Relaxed surfaces of Ti5B8Cd (P-6m2)

Miller indices refer to the conventional cell with roughly a = 3.0 Å, c = 17.5 Å. A slab's termination, or an adsorbate's site, needn't be the most stable one. Unless it was free, the lattice is the bulk crystal's, which may come from another functional.

A (0001) slab (8 B, 1 Cd and 5 Ti atoms), relaxed in r2SCAN with the first 6 atoms held:
14
Lattice="3.0296 0 0 -1.5148 2.6237 0 0 0 29.9184" pbc="T T F"
B 1.515 0.875 12.113
B 0 1.749 12.115
Ti 0 0 13.724
B 1.515 0.875 15.335
B 0 1.749 15.334
Ti 0 0 16.949
Ti 0 0 7.351
B 1.515 0.875 8.879
B 0 1.749 8.88
Ti 0 0 10.501
B 1.515 0.875 18.575
B 0 1.749 18.567
Ti 0 0 20.104
Cd 0 1.749 22.56
